Relaxed point defects in CuInO2 (R-3m)

Each is one defect in a periodic cell, named by the atoms that it adds and removes. Nearby atoms may have rearranged, and its site needn't be the most stable one. Unless it was free, the lattice is the bulk crystal's, which may come from another functional.

Cd in place of one In atom (CdCu16In15O32, charge -1), relaxed in r2SCAN:
64
Lattice="6.6146 -3.8189 -5.7726 0 7.6378 -5.7726 6.6146 3.8189 5.7726" pbc="T T T"
O 6.614 3.817 -9.721
O 6.613 1.909 -7.62
O 4.961 4.767 -7.619
O 8.263 4.768 -7.619
Cu 6.612 1.842 -5.793
Cu 4.904 4.794 -5.792
Cu 8.319 4.798 -5.791
O 6.61 1.788 -3.98
O 3.287 1.897 -3.952
O 9.937 1.899 -3.951
O 4.856 4.827 -3.98
O 8.369 4.83 -3.978
O 6.614 7.655 -3.951
O 4.953 -0.965 -3.946
O 8.272 -0.965 -3.945
O 1.642 4.77 -3.945
O 11.584 4.771 -3.945
O 3.302 7.645 -3.944
O 9.924 7.646 -3.945
In 6.612 -1.909 -2.893
In 1.655 0.953 -2.885
In 4.963 0.958 -2.89
In 8.261 0.961 -2.89
In 11.571 0.954 -2.885
In 3.314 3.815 -2.889
Cd 6.613 3.815 -2.891
In 9.911 3.817 -2.889
In 1.655 6.679 -2.894
In 4.965 6.671 -2.89
In 8.263 6.672 -2.89
In 11.572 6.68 -2.895
In 6.614 9.541 -2.883
O 3.301 -0.013 -1.832
O 6.613 -0.023 -1.826
O 9.924 -0.012 -1.834
O 4.858 2.801 -1.802
O 8.368 2.803 -1.8
O 1.641 2.862 -1.833
O 11.584 2.863 -1.834
O 3.288 5.734 -1.827
O 9.939 5.736 -1.827
O 6.615 5.841 -1.802
O 4.953 8.597 -1.834
O 8.274 8.597 -1.832
Cu 3.307 -0.002 -0.002
Cu 6.615 -0.002 -0.002
Cu 9.92 -0.001 -0.003
Cu 4.914 2.833 0.011
Cu 8.311 2.832 0.012
Cu 1.652 2.863 -0.002
Cu 11.575 2.864 -0.003
Cu 3.307 5.728 -0.003
Cu 9.922 5.728 -0.003
Cu 6.614 5.78 0.01
Cu 4.96 8.591 -0.003
Cu 8.269 8.59 -0.002
O 4.965 2.864 1.839
O 8.262 2.864 1.84
O 6.614 5.721 1.839
In 3.306 1.908 2.883
In 9.92 1.908 2.883
In 6.613 7.634 2.882
O 6.613 3.816 3.942
Cu 6.614 3.819 5.769

Cd in place of one In atom (CdCu16In15O32, charge +1), relaxed in r2SCAN:
64
Lattice="6.6146 -3.8189 -5.7726 0 7.6378 -5.7726 6.6146 3.8189 5.7726" pbc="T T T"
O 6.617 3.809 -9.723
In 6.615 -0.007 -8.65
In 6.615 5.719 -8.665
In 3.315 5.714 -8.647
In 9.917 5.714 -8.647
O 6.615 1.899 -7.597
O 4.971 4.756 -7.6
O 8.26 4.757 -7.598
Cu 6.614 1.82 -5.774
Cu 1.653 4.771 -5.77
Cu 4.929 4.788 -5.777
Cu 8.309 4.792 -5.774
Cu 3.307 7.633 -5.768
Cu 6.615 7.63 -5.772
Cu 9.922 7.633 -5.769
O 6.613 1.786 -3.97
O 3.29 1.89 -3.955
O 9.938 1.892 -3.954
O 4.876 4.813 -3.972
O 8.359 4.817 -3.969
O 6.616 7.648 -3.955
O 4.955 -0.975 -3.946
O 8.275 -0.976 -3.946
O 1.645 4.765 -3.946
O 11.587 4.765 -3.945
O 3.302 7.636 -3.943
O 9.93 7.638 -3.944
In 1.659 0.946 -2.88
In 4.963 0.947 -2.886
In 8.265 0.948 -2.889
In 11.572 0.947 -2.879
In 3.318 3.808 -2.889
In 9.914 3.809 -2.887
In 1.654 6.67 -2.885
In 4.966 6.664 -2.885
In 8.267 6.666 -2.884
In 11.577 6.67 -2.886
In 6.615 9.533 -2.88
Cd 6.615 3.803 -2.843
O 3.303 -0.023 -1.819
O 6.614 -0.033 -1.817
O 9.925 -0.021 -1.821
O 4.848 2.783 -1.78
O 8.378 2.783 -1.78
O 1.646 2.854 -1.823
O 11.583 2.855 -1.823
O 3.291 5.726 -1.819
O 9.94 5.726 -1.818
O 6.617 5.847 -1.78
O 4.955 8.589 -1.823
O 8.276 8.59 -1.822
Cu 0.002 0 -0.001
Cu 4.857 2.786 0.026
Cu 8.362 2.775 0.025
Cu 1.656 2.862 0.001
Cu 11.571 2.863 0.001
Cu 3.306 5.725 0
Cu 9.923 5.725 0
Cu 6.613 5.848 0.026
Cu 4.964 8.588 0.002
O 8.275 2.849 1.844
O 4.956 2.851 1.844
O 6.616 5.724 1.845
O 6.615 3.809 3.949

Cd in place of one In atom (CdCu16In15O32, atomic moments summing to 1.1 μB), relaxed in r2SCAN:
64
Lattice="6.6146 -3.8189 -5.7726 0 7.6378 -5.7726 6.6146 3.8189 5.7726" pbc="T T T"
O 6.613 3.813 -9.727
O 6.612 1.903 -7.623
O 4.958 4.761 -7.621
O 8.265 4.762 -7.62
Cu 6.611 1.83 -5.799
Cu 4.884 4.785 -5.798
Cu 8.337 4.79 -5.796
Cu 6.615 7.633 -5.778
O 4.953 -0.972 -3.953
O 8.272 -0.972 -3.953
O 6.61 1.78 -3.99
O 3.286 1.892 -3.957
O 9.938 1.895 -3.957
O 1.64 4.766 -3.953
O 4.852 4.82 -3.989
O 8.373 4.824 -3.987
O 11.584 4.766 -3.954
O 3.302 7.64 -3.954
O 6.614 7.649 -3.958
O 9.924 7.641 -3.955
In 6.612 -1.914 -2.897
In 4.962 0.95 -2.897
In 8.262 0.951 -2.899
In 3.31 3.81 -2.892
Cd 6.613 3.807 -2.902
In 9.914 3.812 -2.891
In 1.656 6.673 -2.9
In 4.961 6.666 -2.896
In 8.265 6.667 -2.894
In 11.57 6.673 -2.902
In 3.306 9.539 -2.895
In 6.613 9.537 -2.889
In 9.919 9.539 -2.895
O 3.299 -0.019 -1.836
O 6.612 -0.029 -1.826
O 9.925 -0.018 -1.837
O 4.857 2.793 -1.807
O 8.368 2.792 -1.805
O 1.639 2.854 -1.835
O 11.585 2.855 -1.835
O 3.288 5.729 -1.827
O 9.938 5.731 -1.827
O 6.614 5.833 -1.81
O 4.953 8.593 -1.836
O 8.272 8.593 -1.835
Cu 3.309 -0.004 -0.008
Cu 9.92 -0.004 -0.009
Cu 4.897 2.81 0.002
Cu 8.33 2.799 0.003
Cu 1.653 2.859 -0.007
Cu 11.575 2.86 -0.008
Cu 3.308 5.727 -0.005
Cu 9.92 5.726 -0.005
Cu 6.612 5.792 -0.001
Cu 4.961 8.59 -0.009
Cu 8.267 8.59 -0.008
O 4.962 2.857 1.827
O 8.264 2.855 1.827
O 6.613 5.718 1.825
In 4.957 4.766 2.88
In 8.268 4.765 2.879
In 6.612 7.629 2.878
O 6.612 3.811 3.94
Cu 6.615 3.819 5.766
